Relaxed structures from a DFT study of the (11-24) twin boundary in WC-type TaN

They can include metastable forms and reference structures, such as a clean host or a free molecule. Learned potentials proposed many of the starting structures, and made any amorphous part.

One form of the boundary (42 N and 42 Ta atoms), relaxed in r2SCAN:
84
Lattice="5.0862 0 0 0 6.5432 0 0 0 27.7964" pbc="T T T"
N 2.44 1.636 0.082
Ta 4.137 4.907 0.082
N 4.985 2.952 0.734
Ta 1.593 6.228 0.724
Ta 4.137 1.003 1.378
N 2.444 4.27 1.373
Ta 1.591 2.315 2.037
N 4.982 5.594 2.014
N 2.438 0.371 2.665
Ta 4.141 3.637 2.677
N 4.98 1.698 3.326
Ta 1.6 4.953 3.3
N 2.418 3.015 3.971
Ta 4.128 6.284 3.957
Ta 1.566 1.015 4.648
N 5.01 4.347 4.597
N 2.471 5.653 5.09
Ta 4.069 2.365 5.276
N 4.862 0.468 5.917
Ta 1.712 3.916 5.99
N 2.449 1.756 6.415
Ta 4.302 4.987 6.561
Ta 0.784 1.715 7.501
N 2.638 5.027 7.647
Ta 3.375 0.644 8.072
N 0.225 3.74 8.146
Ta 1.018 5.637 8.787
N 2.615 2.381 8.973
Ta 3.52 4.286 9.415
N 0.076 1.075 9.466
Ta 0.958 3.012 10.105
N 2.668 6.286 10.092
N 0.107 4.969 10.736
Ta 3.486 1.681 10.763
Ta 0.945 0.366 11.386
N 2.648 3.642 11.398
N 0.104 2.322 12.048
Ta 3.495 5.587 12.026
N 2.643 0.998 12.69
Ta 0.949 4.275 12.685
Ta 3.493 2.957 13.339
N 0.101 6.224 13.329
Ta 0.949 1.636 13.98
N 2.646 4.907 13.98
Ta 3.493 0.315 14.622
N 0.101 3.591 14.632
N 2.643 2.274 15.271
Ta 0.949 5.54 15.276
N 0.104 0.949 15.912
Ta 3.495 4.228 15.935
Ta 0.945 2.906 16.575
N 2.648 6.173 16.563
Ta 3.486 1.59 17.198
N 0.107 4.846 17.225
Ta 0.958 0.259 17.855
N 2.668 3.528 17.869
N 0.076 2.197 18.495
Ta 3.52 5.528 18.546
N 2.615 0.89 18.988
Ta 1.018 4.178 19.174
N 0.225 6.075 19.815
Ta 3.375 2.628 19.888
N 2.638 4.788 20.313
Ta 0.784 1.556 20.459
Ta 4.302 4.828 21.4
N 2.449 1.516 21.546
N 4.862 2.804 22.044
Ta 1.712 5.899 21.971
Ta 4.069 0.906 22.685
N 2.471 4.162 22.871
Ta 1.566 2.257 23.313
N 5.01 5.468 23.364
N 2.418 0.257 23.99
Ta 4.128 3.531 24.004
N 4.98 1.574 24.634
Ta 1.6 4.862 24.661
N 2.438 2.901 25.296
Ta 4.141 6.178 25.284
Ta 1.591 0.957 25.924
N 4.982 4.221 25.947
Ta 4.137 2.269 26.583
N 2.444 5.545 26.588
N 4.985 0.319 27.227
Ta 1.593 3.587 27.237

One form of the boundary (40 N and 40 Ta atoms), relaxed in r2SCAN:
80
Lattice="5.0862 0 0 0 6.5432 0 0 0 27.3482" pbc="T T T"
N 1.653 2.073 0.007
Ta 3.351 5.341 0.006
Ta 0.806 0.12 0.652
N 4.202 3.391 0.654
Ta 3.352 1.442 1.293
N 1.652 4.709 1.298
N 4.197 6.031 1.935
Ta 0.81 2.757 1.959
N 1.653 0.806 2.587
Ta 3.346 4.071 2.598
N 4.201 2.143 3.243
Ta 0.813 5.39 3.246
Ta 3.345 0.188 3.865
N 1.647 3.45 3.906
N 4.193 4.76 4.522
Ta 0.818 1.474 4.564
N 1.672 6.066 5.048
Ta 3.356 2.829 5.193
N 4.151 0.953 5.73
Ta 0.823 4.146 5.956
Ta 3.356 5.547 6.376
Ta 5.058 1.502 7.55
N 5.015 5.599 7.451
N 0.9 3.302 7.978
N 3.485 2.023 8.613
Ta 1.594 5.296 8.55
Ta 4.225 4.018 9.027
N 0.93 0.7 9.247
Ta 1.801 2.594 9.761
N 3.383 5.847 9.913
Ta 4.285 1.226 10.432
N 0.882 4.53 10.473
N 3.445 3.223 11.072
Ta 1.743 6.49 11.108
N 0.892 1.907 11.734
Ta 4.27 5.15 11.73
N 3.433 0.568 12.394
Ta 1.734 3.829 12.381
Ta 4.28 2.517 13.023
N 0.889 5.793 13.041
Ta 1.735 1.202 13.68
N 3.433 4.471 13.681
N 0.884 3.152 14.328
Ta 4.28 6.423 14.326
N 3.434 1.834 14.973
Ta 1.735 5.102 14.967
N 0.889 0.512 15.609
Ta 4.277 3.786 15.633
Ta 1.74 2.473 16.272
N 3.433 5.738 16.261
Ta 4.273 1.153 16.92
N 0.885 4.4 16.917
Ta 1.741 6.355 17.539
N 3.439 3.093 17.58
N 0.893 1.784 18.196
Ta 4.268 5.069 18.239
N 3.414 0.477 18.722
Ta 1.73 3.715 18.867
N 0.935 5.59 19.404
Ta 4.263 2.397 19.63
Ta 1.73 0.996 20.05
N 0.071 0.944 21.125
Ta 0.028 5.041 21.224
N 4.187 3.242 21.652
Ta 3.492 1.248 22.224
N 1.601 4.52 22.287
Ta 0.861 2.525 22.702
N 4.156 5.843 22.921
Ta 3.285 3.95 23.435
N 1.703 0.696 23.587
N 4.204 2.014 24.147
Ta 0.801 5.317 24.106
N 1.641 3.32 24.747
Ta 3.343 0.053 24.783
Ta 0.817 1.393 25.404
N 4.194 4.637 25.408
Ta 3.352 2.714 26.055
N 1.653 5.975 26.068
N 4.197 0.751 26.715
Ta 0.806 4.026 26.697

One form of the boundary (38 N and 38 Ta atoms), relaxed in r2SCAN:
76
Lattice="5.0862 0 0 0 6.5432 0 0 0 25.4029" pbc="T T T"
N 0.038 2.801 0.63
Ta 1.734 6.084 0.64
Ta 4.269 0.848 1.29
N 2.57 4.128 1.279
Ta 1.736 2.163 1.946
N 0.04 5.45 1.922
Ta 4.276 3.51 2.55
N 2.576 0.233 2.586
N 0.023 1.533 3.22
Ta 1.722 4.788 3.213
N 2.591 2.882 3.909
Ta 4.282 6.105 3.915
N 0.089 4.214 4.347
Ta 1.68 0.884 4.589
Ta 4.387 2.366 5.071
N 5.07 0.332 5.681
Ta 1.728 3.453 6.007
N 2.491 5.383 6.056
Ta 3.405 0.609 6.894
N 0.008 3.824 6.95
Ta 0.805 5.914 7.431
N 2.556 2.562 7.653
Ta 3.419 4.514 8.086
N 5.018 1.207 8.299
Ta 0.818 3.128 8.803
N 2.486 6.44 8.812
N 5.069 5.103 9.437
Ta 3.353 1.847 9.475
Ta 0.801 0.505 10.105
N 2.512 3.809 10.098
Ta 3.352 5.732 10.737
N 5.052 2.471 10.759
N 2.507 1.147 11.405
Ta 0.813 4.417 11.39
Ta 3.353 3.107 12.045
N 5.048 6.369 12.047
Ta 0.812 1.779 12.684
N 2.507 5.057 12.694
Ta 3.352 0.459 13.341
N 5.048 3.742 13.331
N 2.517 2.415 13.981
Ta 0.817 5.695 13.992
N 5.046 1.094 14.624
Ta 3.35 4.38 14.647
Ta 0.81 3.033 15.251
N 2.51 6.311 15.287
Ta 3.364 1.756 15.915
N 5.063 5.011 15.922
Ta 0.804 0.438 16.617
N 2.495 3.661 16.61
N 4.997 2.329 17.048
Ta 3.406 5.66 17.29
Ta 0.699 4.178 17.772
N 0.017 6.211 18.383
Ta 3.358 3.09 18.709
N 2.595 1.16 18.757
Ta 1.681 5.934 19.595
N 5.078 2.719 19.652
Ta 4.281 0.63 20.133
N 2.53 3.982 20.354
Ta 1.668 2.029 20.788
N 0.068 5.336 21.001
N 2.6 0.104 21.513
Ta 4.269 3.416 21.504
N 0.017 1.44 22.139
Ta 1.733 4.697 22.176
N 2.574 2.734 22.8
Ta 4.285 6.039 22.806
Ta 1.734 0.811 23.438
N 0.035 4.073 23.46
Ta 4.273 2.126 24.091
N 2.579 5.396 24.107
N 0.038 0.174 24.749
Ta 1.733 3.436 24.747
N 2.579 1.486 25.396
Ta 4.274 4.764 25.386

One form of the boundary (76 N and 76 Ta atoms), relaxed in r2SCAN:
152
Lattice="10.1724 0 0 0 6.5432 0 0 0 25.5278" pbc="T T T"
N 2.551 1.501 0.085
N 7.629 1.499 0.099
Ta 4.245 4.772 0.073
Ta 9.322 4.779 0.09
N 5.083 2.792 0.722
N 10.165 2.826 0.729
Ta 1.683 6.109 0.722
Ta 6.776 6.09 0.736
Ta 9.306 0.873 1.401
N 7.629 4.147 1.386
N 2.534 4.152 1.35
Ta 4.235 0.828 1.472
N 5.14 5.415 1.927
Ta 1.686 2.182 2.019
Ta 6.784 2.201 2.049
N 10.136 5.486 2.022
N 2.422 0.283 2.605
Ta 4.248 3.542 2.628
N 7.61 0.258 2.716
Ta 9.321 3.524 2.671
N 10.124 1.581 3.343
N 5.12 1.669 3.281
Ta 1.683 4.846 3.267
Ta 6.764 4.851 3.305
N 2.526 2.853 3.938
N 7.652 2.935 3.994
Ta 9.276 6.131 4.058
N 5.224 4.123 4.425
N 0.094 4.237 4.462
Ta 1.609 0.925 4.598
Ta 6.669 0.927 4.675
Ta 3.823 5.442 4.975
Ta 4.365 2.378 5.151
Ta 9.438 2.545 5.337
N 7.473 5.585 5.308
N 0.007 0.37 5.826
N 5.003 0.415 5.864
Ta 1.87 3.464 5.996
Ta 6.833 3.561 5.997
N 2.56 5.394 6.59
Ta 8.493 0.476 6.974
Ta 3.351 0.733 7.128
N 0.087 3.795 7.105
N 5.125 3.896 7.065
Ta 5.912 5.955 7.564
N 7.715 2.521 7.703
Ta 0.806 5.851 7.668
N 2.603 2.618 7.829
Ta 8.561 4.439 8.268
Ta 3.442 4.527 8.337
N 10.134 1.145 8.44
N 5.041 1.211 8.457
Ta 5.965 3.13 8.898
N 7.613 6.416 8.946
Ta 0.865 3.105 8.953
N 2.522 6.454 9.039
Ta 8.48 1.809 9.59
N 0.019 5.078 9.612
N 5.119 5.105 9.604
Ta 3.395 1.861 9.674
N 7.636 3.78 10.235
Ta 0.835 0.496 10.282
Ta 5.932 0.502 10.258
N 2.549 3.806 10.285
N 5.102 2.473 10.908
N 10.168 2.45 10.912
Ta 3.394 5.735 10.927
Ta 8.47 5.715 10.889
N 7.63 1.131 11.54
N 2.546 1.144 11.58
Ta 0.851 4.4 11.555
Ta 5.94 4.416 11.555
Ta 3.394 3.106 12.217
Ta 8.477 3.084 12.188
N 0.003 6.348 12.208
N 5.096 6.362 12.218
Ta 5.927 1.771 12.837
N 7.622 5.042 12.849
Ta 0.85 1.765 12.854
N 2.543 5.044 12.863
Ta 8.49 0.434 13.486
Ta 3.397 0.454 13.5
N 0.007 3.717 13.493
N 5.09 3.751 13.486
N 2.543 2.397 14.15
N 7.638 2.391 14.114
Ta 0.866 5.67 14.165
Ta 5.937 5.715 14.236
N 5.032 1.128 14.691
N 0.036 1.058 14.786
Ta 3.388 4.342 14.813
Ta 8.486 4.361 14.783
Ta 0.852 3.019 15.435
Ta 5.924 3.001 15.392
N 7.75 6.261 15.369
N 2.562 6.285 15.48
Ta 8.49 1.697 16.031
N 5.052 4.875 16.045
Ta 3.409 1.692 16.069
N 0.048 4.962 16.107
N 7.646 3.69 16.702
Ta 0.897 0.412 16.822
N 2.52 3.609 16.758
N 10.078 2.306 17.226
N 4.949 2.421 17.189
Ta 3.504 5.617 17.439
Ta 8.563 5.618 17.361
Ta 6.35 1.101 17.738
Ta 5.807 4.165 17.915
N 2.699 0.958 18.071
Ta 0.735 3.998 18.101
N 5.169 6.128 18.628
N 10.165 6.173 18.59
Ta 3.339 2.983 18.761
Ta 8.302 3.08 18.76
N 7.612 1.149 19.354
Ta 1.679 6.067 19.738
N 5.047 2.647 19.829
N 10.085 2.748 19.869
Ta 6.822 5.81 19.892
Ta 4.26 0.588 20.328
Ta 9.366 0.693 20.432
N 2.457 4.022 20.467
N 7.569 3.925 20.593
Ta 1.612 2.105 21.032
Ta 6.73 2.016 21.101
N 5.131 5.332 21.221
N 0.038 5.399 21.204
N 2.559 0.127 21.71
Ta 4.207 3.413 21.662
Ta 9.307 3.438 21.717
N 7.65 0.089 21.803
N 5.053 1.438 22.368
N 10.153 1.465 22.376
Ta 1.692 4.735 22.354
Ta 6.777 4.683 22.438
N 7.623 2.737 23.049
N 2.537 2.763 22.999
Ta 4.24 6.041 23.022
Ta 9.337 6.047 23.046
Ta 1.702 0.829 23.653
Ta 6.779 0.808 23.691
N 0.004 4.093 23.676
N 5.07 4.07 23.672
Ta 4.232 2.127 24.319
Ta 9.322 2.143 24.319
N 2.543 5.413 24.304
N 7.627 5.399 24.344
N 5.077 0.181 24.982
N 10.169 0.195 24.972
Ta 6.778 3.437 24.981
Ta 1.696 3.459 24.952

The cleaved cell (42 N and 42 Ta atoms, net moment 1.1 μB), relaxed in r2SCAN:
84
Lattice="5.0862 0 0 0 6.5432 0 0 0 40.7964" pbc="T T F"
Ta 4.368 4.697 6.683
N 0.083 6.495 6.829
Ta 0.926 1.72 7.421
N 2.674 5.123 7.481
Ta 3.442 0.544 8.04
N 0.141 3.71 8.142
Ta 1.005 5.676 8.681
N 2.577 2.369 8.831
N 0.099 1.085 9.346
Ta 3.48 4.296 9.357
Ta 0.936 3.017 10.007
N 2.672 6.294 10.005
N 0.096 4.982 10.646
Ta 3.473 1.692 10.658
Ta 0.946 0.367 11.295
N 2.632 3.646 11.306
Ta 3.489 5.596 11.942
N 0.099 2.329 11.95
N 2.638 1.007 12.595
Ta 0.941 4.282 12.595
Ta 3.487 2.961 13.247
N 0.096 6.232 13.238
Ta 0.943 1.642 13.889
N 2.64 4.913 13.889
Ta 3.487 0.321 14.532
N 0.094 3.596 14.539
N 2.637 2.28 15.178
Ta 0.943 5.546 15.186
N 0.099 0.955 15.82
Ta 3.489 4.234 15.844
Ta 0.939 2.912 16.484
N 2.643 6.178 16.472
Ta 3.481 1.596 17.107
N 0.101 4.851 17.132
Ta 0.953 0.265 17.765
N 2.662 3.534 17.777
N 0.07 2.203 18.404
Ta 3.514 5.535 18.455
N 2.611 0.896 18.896
Ta 1.012 4.184 19.083
N 0.218 6.082 19.723
Ta 3.366 2.634 19.798
N 2.632 4.793 20.222
Ta 0.774 1.564 20.371
Ta 4.297 4.832 21.311
N 2.44 1.52 21.454
Ta 1.707 5.903 21.881
N 4.853 2.807 21.951
Ta 4.061 0.911 22.595
N 2.466 4.167 22.779
Ta 1.559 2.263 23.223
N 5.004 5.472 23.27
N 2.412 0.262 23.896
Ta 4.122 3.536 23.914
N 4.973 1.579 24.539
Ta 1.593 4.868 24.57
N 2.431 2.905 25.2
Ta 4.135 6.184 25.194
Ta 1.584 0.962 25.835
N 4.975 4.226 25.851
Ta 4.129 2.273 26.495
N 2.436 5.553 26.491
N 4.978 0.326 27.134
Ta 1.586 3.595 27.145
N 2.437 1.641 27.783
Ta 4.128 4.916 27.786
N 4.98 2.956 28.426
Ta 1.585 6.239 28.431
Ta 4.133 1.004 29.103
N 2.43 4.282 29.06
Ta 1.587 2.319 29.735
N 4.964 5.608 29.723
N 2.437 0.387 30.393
Ta 4.136 3.641 30.363
N 4.984 1.687 31.004
Ta 1.572 4.988 30.994
N 2.415 3.049 31.629
Ta 4.112 6.244 31.742
N 5.001 4.299 32.205
Ta 1.636 1.057 32.405
Ta 4.198 2.395 32.939
N 2.369 5.673 32.86
Ta 1.592 3.774 33.502
N 2.634 2.269 34.114

The cleaved cell (42 N and 42 Ta atoms, net moment 0.9 μB), relaxed in r2SCAN:
84
Lattice="5.0862 0 0 0 6.5432 0 0 0 40.7964" pbc="T T F"
N 5.075 4.266 6.467
Ta 1.032 5.77 7.078
Ta 3.512 4.392 7.643
N 0.254 1.127 7.721
Ta 0.988 3.054 8.177
N 2.708 6.296 8.376
Ta 3.597 1.698 8.839
N 0.208 5.045 8.952
Ta 1.052 0.442 9.587
N 2.725 3.684 9.578
N 0.186 2.385 10.188
Ta 3.574 5.638 10.218
Ta 1.037 4.317 10.846
N 2.746 1.063 10.857
Ta 3.577 3.001 11.479
N 0.195 6.278 11.521
Ta 1.039 1.692 12.148
N 2.729 4.953 12.158
Ta 3.583 0.368 12.79
N 0.185 3.64 12.799
N 2.732 2.326 13.439
Ta 1.038 5.591 13.442
N 0.192 1 14.084
Ta 3.583 4.277 14.097
Ta 1.032 2.956 14.739
N 2.737 6.221 14.735
Ta 3.573 1.641 15.363
N 0.194 4.894 15.395
Ta 1.045 0.309 16.021
N 2.755 3.578 16.037
N 0.162 2.244 16.663
Ta 3.609 5.578 16.71
N 2.702 0.939 17.154
Ta 1.107 4.226 17.339
N 0.314 6.123 17.984
Ta 3.456 2.675 18.052
N 2.726 4.833 18.479
Ta 0.866 1.606 18.624
Ta 4.392 4.879 19.565
N 2.532 1.561 19.711
Ta 1.802 5.947 20.137
N 4.946 2.852 20.209
Ta 4.152 0.954 20.852
N 2.556 4.21 21.037
Ta 1.65 2.306 21.479
N 0.009 5.516 21.529
N 2.503 0.306 22.154
Ta 4.213 3.58 22.169
N 5.064 1.622 22.798
Ta 1.685 4.912 22.827
N 2.522 2.949 23.458
Ta 4.226 6.227 23.451
Ta 1.675 1.006 24.091
N 5.066 4.27 24.11
Ta 4.221 2.318 24.749
N 2.527 5.595 24.752
N 5.07 0.367 25.391
Ta 1.677 3.637 25.402
N 2.524 1.685 26.038
Ta 4.22 4.957 26.045
N 5.067 3.004 26.688
Ta 1.677 6.276 26.693
Ta 4.219 1.051 27.338
N 2.524 4.323 27.34
Ta 1.676 2.371 27.985
N 5.069 5.641 27.979
N 2.524 0.416 28.626
Ta 4.221 3.691 28.64
N 5.069 1.734 29.262
Ta 1.671 4.998 29.294
N 2.513 3.063 29.924
Ta 4.217 6.32 29.925
Ta 1.663 1.101 30.571
N 5.067 4.39 30.586
Ta 4.218 2.435 31.196
N 2.538 5.689 31.196
N 5.025 0.5 31.812
Ta 1.735 3.723 31.95
N 2.53 1.754 32.388
Ta 4.205 5.132 32.578
Ta 1.699 6.363 33.215
N 2.53 4.609 33.607
Ta 4.064 1.24 33.723
N 0.072 6.348 34.329
